Relaxed structures: F-43m ZnSe(100) on P43212 ZnP2(001)

8 cells of ZnSe(100) on 5 of ZnP2(001), with [001] along [120]; the film is strained by −0.2% and −0.2% in the plane and +0.4% along its normal. The learned potential PET-MAD placed the film on the substrate, for up to three pairs of terminations. DFT then relaxed up to 6 Å on each side of the interface, with the rest of the substrate held and the rest of the film rigid, and the same atoms of each slab alone.

The interface (80 P, 56 Se and 96 Zn atoms), relaxed in r2SCAN+rVV10:
232
Lattice="5.0366 10.0732 0 -10.0732 5.0366 0 0 0 50.4" pbc="T T F"
P -1.407 1.012 7.054
P -6.443 6.048 7.054
P -1.407 6.048 7.054
P -6.443 11.085 7.054
P -1.407 11.085 7.054
Zn -8.041 4.403 7.461
Zn -3.005 4.403 7.461
Zn 2.032 4.403 7.461
Zn -3.005 9.44 7.461
Zn 2.032 9.44 7.461
P -2.405 2.392 8.403
P -10.039 5.072 8.448
P -5.003 5.072 8.448
P 0.034 5.072 8.448
P -7.441 7.429 8.403
P -2.405 7.429 8.403
P 2.632 7.429 8.403
P -5.003 10.109 8.448
P 0.034 10.109 8.448
P -2.405 12.465 8.403
P -9.102 6.626 9.646
P -4.066 6.626 9.646
P 0.971 6.626 9.646
P -4.066 11.663 9.646
P 0.971 11.663 9.646
Zn -5.735 3.268 9.793
Zn -0.698 3.268 9.793
Zn -5.735 8.305 9.793
Zn -0.698 8.305 9.793
Zn -5.735 13.341 9.793
Zn -8.33 5.718 11.646
Zn -3.293 5.718 11.646
Zn 1.743 5.718 11.646
Zn -3.293 10.755 11.646
Zn 1.743 10.755 11.646
P -6.642 4.037 11.8
P -1.606 4.037 11.8
P -6.642 9.074 11.8
P -1.606 9.074 11.8
P 3.431 9.074 11.8
P -2.477 2.422 13.028
P -5.078 4.94 12.994
P -0.042 4.94 12.994
P -7.513 7.459 13.028
P -2.477 7.459 13.028
P 2.56 7.459 13.028
P -5.078 9.977 12.994
P -0.042 9.977 12.994
P -2.477 12.495 13.028
P -5.078 15.014 12.994
P -0.913 1.519 14.222
P -5.949 6.556 14.222
P -0.913 6.556 14.222
P -5.949 11.592 14.222
P -0.913 11.592 14.222
Zn -4.262 3.2 14.376
Zn 0.775 3.2 14.376
Zn -4.262 8.236 14.376
Zn 0.775 8.236 14.376
Zn -4.262 13.273 14.376
Zn -6.873 5.811 16.237
Zn -1.837 5.811 16.237
Zn -6.873 10.848 16.237
Zn -1.837 10.848 16.237
Zn 3.2 10.848 16.237
P -3.518 4.124 16.391
P 1.519 4.124 16.391
P -3.518 9.16 16.391
P 1.519 9.161 16.391
P -3.518 14.197 16.391
P -2.615 2.56 17.585
P -5.133 4.995 17.62
P -0.096 4.995 17.62
P -7.651 7.597 17.585
P -2.615 7.597 17.585
P 2.422 7.597 17.585
P -5.133 10.032 17.62
P -0.096 10.032 17.62
P 4.94 10.032 17.62
P -2.615 12.633 17.585
P -6.046 3.437 18.819
P -0.994 3.422 18.809
P 4.062 8.446 18.809
P -6.04 8.474 18.838
P -0.997 8.459 18.817
Zn 0.666 11.829 18.932
Zn 0.682 1.741 18.971
Zn -4.358 6.787 18.967
Zn 0.694 6.786 18.961
Zn -4.34 11.785 18.985
Zn -1.784 4.345 20.783
Zn -6.849 4.359 20.81
Zn 3.333 9.375 20.804
Zn -1.769 9.311 20.851
Zn -6.776 9.392 20.884
P 1.635 11.037 20.871
P -3.459 5.99 20.97
P -8.547 6.05 21.023
P 1.623 6.066 20.981
P -3.479 10.985 21.022
P -2.645 2.617 22.134
P -5.017 5.024 22.14
P -0.024 5.202 22.103
P 0.093 10.131 22.079
P 0.001 0.053 22.243
P 2.548 7.643 22.223
P -2.621 12.669 22.177
P -2.517 7.549 22.251
P -7.707 7.684 22.254
P -5.015 10.14 22.328
Zn -5.752 6.926 23.233
Zn -0.676 11.975 23.261
P 0.767 3.602 23.356
P 1.065 8.695 23.417
Zn -0.913 1.879 23.496
P -4.048 3.548 23.488
P -3.998 8.512 23.451
P -3.994 13.672 23.481
Zn -0.608 6.967 23.61
Zn -5.694 12.044 23.641
Zn 2.566 9.615 25.059
Zn 1.077 4.5 25.471
Zn -4.142 7.759 25.696
Se -2.182 1.77 25.898
Zn -1.573 12.501 25.872
Se -0.962 10.318 25.985
Se -3.597 5.559 26.139
Se 0.099 6.551 26.059
Se 3.898 7.886 26.054
Se -7.334 4.523 26.215
Se -8.301 7.605 26.501
Se -5.031 9.729 26.473
Zn 2.045 7.309 27.524
Zn 0.899 11.163 27.451
Zn -4.221 13.716 27.495
Zn -0.367 2.22 27.568
Zn -1.763 6.043 27.623
Zn -2.923 9.945 27.642
Zn -5.416 4.976 27.665
Zn -6.671 8.674 27.907
Se -4.768 2.952 28.94
Se 1.478 9.273 28.913
Se -1.054 4.152 28.98
Se -2.233 8.027 29.003
Se -3.525 11.871 29.016
Se 0.181 0.38 29.054
Se 2.653 5.583 29.13
Se -6.005 6.747 29.205
Zn -2.925 3.595 30.427
Zn -7.992 6.106 30.442
Zn -0.364 8.659 30.427
Zn 3.32 9.874 30.435
Zn -5.418 11.18 30.427
Zn -1.617 12.443 30.421
Zn 0.771 4.838 30.453
Zn -4.081 7.414 30.476
Se -2.291 1.717 31.854
Se 1.487 2.976 31.854
Se -7.327 4.236 31.854
Se -3.55 5.495 31.854
Se 0.228 6.754 31.854
Se 4.005 8.013 31.854
Se -4.809 9.272 31.854
Se -1.031 10.531 31.854
Zn -0.402 2.347 33.27
Zn -5.438 4.865 33.27
Zn -1.661 6.124 33.27
Zn 2.116 7.383 33.27
Zn -6.698 8.643 33.27
Zn -2.92 9.902 33.27
Zn 0.857 11.161 33.27
Zn -4.179 13.679 33.27
Se 0.228 0.458 34.687
Se -4.809 2.976 34.687
Se -1.031 4.236 34.687
Se 2.746 5.495 34.687
Se -6.068 6.754 34.687
Se -2.291 8.013 34.687
Se 1.487 9.272 34.687
Se -3.55 11.79 34.687
Zn -2.92 3.606 36.103
Zn 0.857 4.865 36.103
Zn -7.957 6.124 36.103
Zn -4.179 7.383 36.103
Zn -0.402 8.643 36.103
Zn 3.376 9.902 36.103
Zn -5.439 11.161 36.103
Zn -1.661 12.42 36.103
Se -2.291 1.717 37.519
Se 1.487 2.976 37.519
Se -7.327 4.236 37.519
Se -3.55 5.495 37.519
Se 0.228 6.754 37.519
Se 4.005 8.013 37.519
Se -4.809 9.272 37.519
Se -1.031 10.531 37.519
Zn -0.402 2.347 38.935
Zn -5.438 4.865 38.935
Zn -1.661 6.124 38.935
Zn 2.116 7.383 38.935
Zn -6.698 8.643 38.935
Zn -2.92 9.902 38.935
Zn 0.857 11.161 38.935
Zn -4.179 13.679 38.935
Se 0.222 0.469 40.349
Se -4.814 2.988 40.349
Se -1.029 4.222 40.349
Se 2.741 5.506 40.349
Se -6.065 6.74 40.349
Se -2.296 8.024 40.349
Se 1.49 9.259 40.349
Se -3.547 11.777 40.349
Zn -2.921 3.606 41.783
Zn 0.856 4.864 41.782
Zn -7.958 6.124 41.783
Zn -4.181 7.383 41.782
Zn -0.403 8.642 41.783
Zn 3.374 9.901 41.782
Zn -5.439 11.161 41.783
Zn -1.663 12.419 41.782
Se -2.522 1.639 43.249
Se -7.559 4.157 43.249
Se -3.316 5.572 43.248
Se -0.004 6.676 43.249
Se -8.352 8.091 43.248
Se -5.04 9.194 43.249
Se -0.797 10.609 43.248
Se -5.834 13.127 43.248
Zn -0.401 2.349 43.373
Zn -5.437 4.867 43.373
Zn 2.118 7.385 43.373
Zn -2.919 9.904 43.373

The strained slab of F-43m ZnSe(100) alone (56 Se and 56 Zn atoms), relaxed in r2SCAN+rVV10:
112
Lattice="5.0366 10.0732 0 -10.0732 5.0366 0 0 0 30.72" pbc="T T F"
Zn 0.858 4.874 6.677
Zn -4.178 7.391 6.676
Zn 3.379 9.911 6.677
Zn -1.658 12.428 6.676
Se -2.368 1.958 6.802
Se -7.403 4.476 6.8
Se -3.471 5.269 6.8
Se 0.15 6.995 6.801
Se -8.508 7.787 6.8
Se -4.886 9.513 6.8
Se -0.952 10.305 6.8
Se -5.99 12.824 6.801
Zn -0.399 2.35 8.266
Zn -5.436 4.87 8.266
Zn -1.659 6.128 8.265
Zn 2.118 7.387 8.266
Zn -6.695 8.647 8.265
Zn -2.918 9.906 8.265
Zn 0.86 11.166 8.266
Zn -4.176 13.684 8.265
Se 0.216 0.457 9.701
Se -4.821 2.976 9.701
Se -1.015 4.244 9.7
Se 2.734 5.494 9.701
Se -6.052 6.763 9.7
Se -2.304 8.012 9.7
Se 1.505 9.282 9.701
Se -3.532 11.801 9.7
Zn -2.917 3.612 11.102
Zn 0.859 4.871 11.122
Zn -7.954 6.13 11.103
Zn -4.177 7.389 11.122
Zn -0.399 8.649 11.102
Zn 3.378 9.908 11.122
Zn -5.435 11.167 11.102
Zn -1.658 12.426 11.122
Se -2.29 1.722 12.525
Se 1.487 2.981 12.525
Se -7.327 4.24 12.525
Se -3.549 5.5 12.525
Se 0.228 6.759 12.525
Se 4.005 8.018 12.525
Se -4.809 9.277 12.525
Se -1.031 10.536 12.525
Zn -0.402 2.352 13.941
Zn -5.438 4.87 13.941
Zn -1.661 6.129 13.941
Zn 2.117 7.388 13.941
Zn -6.697 8.647 13.941
Zn -2.92 9.906 13.941
Zn 0.858 11.166 13.941
Zn -4.179 13.684 13.941
Se 0.228 0.463 15.357
Se -4.809 2.981 15.357
Se -1.031 4.24 15.357
Se 2.746 5.5 15.357
Se -6.068 6.759 15.357
Se -2.29 8.018 15.357
Se 1.487 9.277 15.357
Se -3.549 11.795 15.357
Zn -2.92 3.611 16.773
Zn 0.858 4.87 16.773
Zn -7.957 6.129 16.773
Zn -4.179 7.388 16.773
Zn -0.402 8.647 16.773
Zn 3.376 9.906 16.773
Zn -5.438 11.166 16.773
Zn -1.661 12.425 16.773
Se -2.29 1.722 18.189
Se 1.487 2.981 18.189
Se -7.327 4.24 18.189
Se -3.549 5.5 18.189
Se 0.228 6.759 18.189
Se 4.005 8.018 18.189
Se -4.809 9.277 18.189
Se -1.031 10.536 18.189
Zn -0.402 2.352 19.606
Zn -5.438 4.87 19.606
Zn -1.661 6.129 19.606
Zn 2.117 7.388 19.606
Zn -6.697 8.647 19.606
Zn -2.92 9.906 19.606
Zn 0.858 11.166 19.606
Zn -4.179 13.684 19.606
Se 0.223 0.474 21.02
Se -4.814 2.993 21.02
Se -1.029 4.227 21.019
Se 2.741 5.511 21.02
Se -6.065 6.745 21.019
Se -2.295 8.029 21.02
Se 1.49 9.264 21.019
Se -3.547 11.782 21.019
Zn -2.921 3.61 22.454
Zn 0.856 4.869 22.453
Zn -7.957 6.129 22.454
Zn -4.181 7.387 22.453
Zn -0.402 8.647 22.454
Zn 3.374 9.906 22.453
Zn -5.439 11.165 22.454
Zn -1.662 12.424 22.453
Se -2.522 1.644 23.919
Se -7.558 4.162 23.919
Se -3.315 5.577 23.918
Se -0.003 6.681 23.919
Se -8.352 8.096 23.918
Se -5.04 9.199 23.919
Se -0.797 10.614 23.918
Se -5.834 13.132 23.918
Zn -0.4 2.354 24.044
Zn -5.437 4.872 24.044
Zn 2.118 7.39 24.044
Zn -2.919 9.909 24.044

The interface (80 P, 56 Se and 96 Zn atoms), relaxed in r2SCAN+rVV10:
232
Lattice="5.0366 10.0732 0 -10.0732 5.0366 0 0 0 51.84" pbc="T T F"
P -1.407 1.012 6.757
P -6.443 6.048 6.757
P -1.407 6.048 6.757
P -6.443 11.085 6.757
P -1.407 11.085 6.757
Zn -8.041 4.403 7.165
Zn -3.005 4.403 7.165
Zn 2.032 4.403 7.165
Zn -3.005 9.44 7.165
Zn 2.032 9.44 7.165
P -2.405 2.392 8.107
P -7.441 7.429 8.107
P -2.405 7.429 8.107
P 2.632 7.429 8.107
P -2.405 12.465 8.107
P -10.039 5.072 8.152
P -5.003 5.072 8.152
P 0.034 5.072 8.152
P -5.003 10.109 8.152
P 0.034 10.109 8.152
P -9.102 6.626 9.35
P -4.066 6.626 9.35
P 0.971 6.626 9.35
P -4.066 11.663 9.35
P 0.971 11.663 9.35
Zn -5.735 3.268 9.497
Zn -0.698 3.268 9.497
Zn -5.735 8.305 9.497
Zn -0.698 8.305 9.497
Zn -5.735 13.341 9.497
Zn -8.33 5.718 11.35
Zn -3.293 5.718 11.35
Zn 1.743 5.718 11.35
Zn -3.293 10.755 11.35
Zn 1.743 10.755 11.35
P -6.642 4.037 11.504
P -1.606 4.037 11.504
P -6.642 9.074 11.504
P -1.606 9.074 11.504
P 3.431 9.074 11.504
P -2.477 2.422 12.732
P -5.078 4.94 12.698
P -0.042 4.94 12.698
P -7.513 7.459 12.732
P -2.477 7.459 12.732
P 2.56 7.459 12.732
P -5.078 9.977 12.698
P -0.042 9.977 12.698
P -2.477 12.495 12.732
P -5.078 15.014 12.698
P -0.913 1.519 13.926
P -5.949 6.556 13.926
P -0.913 6.556 13.926
P -5.949 11.592 13.926
P -0.913 11.592 13.926
Zn -4.262 3.2 14.08
Zn 0.775 3.2 14.08
Zn -4.262 8.236 14.08
Zn 0.775 8.236 14.08
Zn -4.262 13.273 14.08
Zn -6.873 5.811 15.941
Zn -1.837 5.811 15.941
Zn -6.873 10.848 15.941
Zn -1.837 10.848 15.941
Zn 3.2 10.848 15.941
P -3.518 4.124 16.095
P 1.519 4.124 16.095
P -3.518 9.16 16.095
P 1.519 9.161 16.095
P -3.518 14.197 16.095
P -2.615 2.56 17.289
P -5.133 4.995 17.324
P -0.096 4.995 17.324
P -7.651 7.597 17.289
P -2.615 7.597 17.289
P 2.422 7.597 17.289
P -5.133 10.032 17.324
P -0.096 10.032 17.324
P 4.94 10.032 17.324
P -2.615 12.633 17.289
P -6.032 3.418 18.513
P -0.988 3.416 18.512
P -6.033 8.47 18.511
P -0.996 8.466 18.533
P 4.032 8.465 18.54
Zn 0.681 1.742 18.645
Zn -4.359 6.785 18.646
Zn 0.687 6.78 18.684
Zn -4.343 11.805 18.692
Zn 0.682 11.806 18.683
Zn -6.831 4.306 20.505
Zn -1.738 4.305 20.528
Zn -6.77 9.412 20.499
P -8.48 6.006 20.614
P -3.432 5.983 20.607
Zn -1.768 9.363 20.56
Zn 3.26 9.38 20.569
P 1.599 6.068 20.737
P -3.428 11.049 20.721
P 1.55 11.057 20.743
P 0.032 0.097 21.842
P -5.009 5.073 21.762
P -7.552 7.634 21.789
P 0.133 4.946 21.896
P -2.686 7.618 21.895
P -4.986 10.071 21.875
P -2.639 2.638 21.951
P 2.469 7.645 22.043
P -0.032 10.213 21.975
P -2.635 12.723 21.966
Zn -0.865 6.731 22.915
Zn -0.618 2.06 22.953
Zn -5.769 6.84 23.1
P 0.736 8.481 23.109
Zn -5.624 11.935 23.149
P 1.206 3.52 23.223
P -4.061 3.704 23.191
P -4.098 8.532 23.239
Zn -0.734 12.165 23.222
P -4.103 13.738 23.193
Se -6.878 5.718 24.99
Se 1.457 9.341 25.105
Se -1.248 3.858 25.18
Se -4.24 11.285 25.179
Zn -5.927 3.7 25.997
Zn -0.145 11.394 26.095
Zn -7.14 7.316 26.63
Zn 1.267 7.533 26.68
Zn -3.749 9.649 26.729
Zn -1.224 2.243 26.836
Zn -2.306 5.105 26.792
Zn -4.657 12.805 26.856
Se -1.623 9.977 27.79
Se -4.36 4.858 27.877
Se -0.428 6.308 27.864
Se -5.541 8.614 27.92
Se 1.964 11.231 27.857
Se -2.815 13.781 27.94
Se 0.899 2.36 27.977
Se 3.301 7.489 27.986
Zn -3.61 3.046 29.336
Zn 0.249 4.346 29.276
Zn -4.816 6.753 29.344
Zn -1.087 8.159 29.331
Zn -6.143 10.556 29.339
Zn -2.31 11.822 29.282
Zn -8.597 5.495 29.393
Zn 2.687 9.431 29.355
Se -1.668 3.687 30.699
Se -2.946 7.449 30.735
Se -4.221 11.208 30.713
Se 2.07 4.929 30.759
Se -6.713 6.188 30.777
Se 0.816 8.717 30.755
Se 4.592 9.966 30.76
Se -0.45 12.467 30.753
Zn -1.066 1.78 32.157
Zn -6.102 4.299 32.157
Zn -2.325 5.558 32.157
Zn 1.453 6.817 32.157
Zn -7.361 8.076 32.157
Zn -3.584 9.335 32.157
Zn 0.193 10.594 32.157
Zn -4.843 13.113 32.157
Se 0.823 2.41 33.573
Se -4.214 4.928 33.573
Se -0.436 6.187 33.573
Se 3.341 7.446 33.573
Se -5.473 8.706 33.573
Se -1.695 9.965 33.573
Se 2.082 11.224 33.573
Se -2.954 13.742 33.573
Zn -3.584 3.039 34.989
Zn 0.194 4.299 34.989
Zn -8.621 5.558 34.989
Zn -4.843 6.817 34.989
Zn -1.066 8.076 34.989
Zn 2.712 9.335 34.989
Zn -6.102 10.594 34.989
Zn -2.325 11.854 34.989
Se -1.695 3.669 36.406
Se 2.082 4.928 36.406
Se -6.732 6.187 36.406
Se -2.954 7.446 36.406
Se 0.823 8.706 36.406
Se 4.601 9.965 36.406
Se -4.214 11.224 36.406
Se -0.436 12.483 36.406
Zn -1.066 1.78 37.822
Zn -6.102 4.299 37.822
Zn -2.325 5.558 37.822
Zn 1.453 6.817 37.822
Zn -7.361 8.076 37.822
Zn -3.584 9.335 37.822
Zn 0.193 10.594 37.822
Zn -4.843 13.113 37.822
Se 0.823 2.41 39.238
Se -4.214 4.928 39.238
Se -0.436 6.187 39.238
Se 3.341 7.446 39.238
Se -5.473 8.706 39.238
Se -1.695 9.965 39.238
Se 2.082 11.224 39.238
Se -2.954 13.742 39.238
Zn -3.591 3.059 40.647
Zn 0.199 4.278 40.65
Zn -8.627 5.578 40.647
Zn -4.838 6.796 40.65
Zn -1.072 8.096 40.647
Zn 2.717 9.315 40.65
Zn -6.109 10.614 40.647
Zn -2.319 11.833 40.65
Se -1.699 3.672 42.081
Se 2.084 4.928 42.081
Se -6.735 6.19 42.081
Se -2.953 7.446 42.081
Se 0.82 8.708 42.081
Se 4.602 9.965 42.081
Se -4.217 11.227 42.081
Se -0.435 12.483 42.081
Zn -1.531 1.629 43.403
Zn -6.567 4.147 43.403
Zn -1.858 5.717 43.41
Zn 0.988 6.666 43.403
Zn -6.894 8.235 43.41
Zn -4.049 9.184 43.403
Zn 0.66 10.753 43.41
Zn -4.376 13.272 43.41
Se -0.427 6.177 45.134
Se -5.463 8.695 45.134
Se 2.091 11.214 45.134
Se -2.945 13.732 45.134

The strained slab of F-43m ZnSe(100) alone (56 Se and 56 Zn atoms), relaxed in r2SCAN+rVV10:
112
Lattice="5.0366 10.0732 0 -10.0732 5.0366 0 0 0 33.6" pbc="T T F"
Se -1.722 3.64 6.639
Se -6.756 6.159 6.639
Se 0.798 8.677 6.639
Se -4.241 11.195 6.639
Zn -1.244 2.237 8.384
Zn -6.28 4.755 8.384
Zn -2.182 5.05 8.383
Zn 1.275 7.274 8.384
Zn -7.218 7.568 8.383
Zn -3.762 9.792 8.384
Zn 0.337 10.087 8.383
Zn -4.7 12.605 8.383
Se 0.805 2.386 9.713
Se -4.232 4.904 9.713
Se -0.454 6.162 9.712
Se 3.323 7.422 9.713
Se -5.491 8.68 9.713
Se -1.713 9.941 9.712
Se 2.064 11.199 9.713
Se -2.973 13.717 9.712
Zn -3.627 3.007 11.141
Zn 0.202 4.283 11.141
Zn -8.663 5.525 11.14
Zn -4.834 6.802 11.142
Zn -1.108 8.043 11.14
Zn 2.721 9.32 11.142
Zn -6.145 10.561 11.141
Zn -2.316 11.838 11.141
Se -1.712 3.645 12.541
Se -6.749 6.163 12.541
Se 0.806 8.681 12.541
Se -4.23 11.2 12.541
Se 2.066 4.904 12.566
Se -2.97 7.423 12.566
Se 4.584 9.941 12.566
Se -0.453 12.459 12.566
Zn -1.079 1.757 13.965
Zn -6.115 4.276 13.965
Zn -2.338 5.535 13.965
Zn 1.439 6.794 13.965
Zn -7.375 8.053 13.965
Zn -3.597 9.312 13.965
Zn 0.18 10.571 13.965
Zn -4.856 13.09 13.965
Se 0.81 2.387 15.382
Se -4.227 4.905 15.382
Se -0.449 6.164 15.382
Se 3.328 7.423 15.382
Se -5.486 8.683 15.382
Se -1.708 9.942 15.382
Se 2.069 11.201 15.382
Se -2.968 13.719 15.382
Zn -3.597 3.016 16.798
Zn 0.18 4.276 16.798
Zn -8.634 5.535 16.798
Zn -4.856 6.794 16.798
Zn -1.079 8.053 16.798
Zn 2.699 9.312 16.798
Zn -6.115 10.571 16.798
Zn -2.338 11.831 16.798
Se -1.708 3.646 18.214
Se 2.069 4.905 18.214
Se -6.745 6.164 18.214
Se -2.967 7.423 18.214
Se 0.81 8.683 18.214
Se 4.587 9.942 18.214
Se -4.227 11.201 18.214
Se -0.449 12.46 18.214
Zn -1.079 1.757 19.63
Zn -6.115 4.276 19.63
Zn -2.338 5.535 19.63
Zn 1.439 6.794 19.63
Zn -7.375 8.053 19.63
Zn -3.597 9.312 19.63
Zn 0.18 10.571 19.63
Zn -4.856 13.09 19.63
Se 0.81 2.387 21.046
Se -4.227 4.905 21.046
Se -0.449 6.164 21.046
Se 3.328 7.423 21.046
Se -5.486 8.683 21.046
Se -1.708 9.942 21.046
Se 2.069 11.201 21.046
Se -2.968 13.719 21.046
Zn -3.604 3.036 22.455
Zn 0.186 4.255 22.458
Zn -8.64 5.555 22.455
Zn -4.851 6.773 22.458
Zn -1.085 8.073 22.455
Zn 2.704 9.292 22.458
Zn -6.122 10.591 22.455
Zn -2.332 11.81 22.458
Se -1.712 3.649 23.89
Se 2.071 4.905 23.889
Se -6.748 6.167 23.89
Se -2.966 7.423 23.889
Se 0.806 8.685 23.89
Se 4.589 9.942 23.889
Se -4.23 11.204 23.89
Se -0.448 12.46 23.889
Zn -1.544 1.606 25.211
Zn -6.58 4.124 25.211
Zn -1.871 5.694 25.218
Zn 0.975 6.643 25.211
Zn -6.908 8.212 25.218
Zn -4.062 9.161 25.211
Zn 0.647 10.73 25.218
Zn -4.389 13.249 25.218
Se -0.44 6.154 26.942
Se -5.476 8.672 26.942
Se 2.078 11.191 26.942
Se -2.958 13.709 26.942
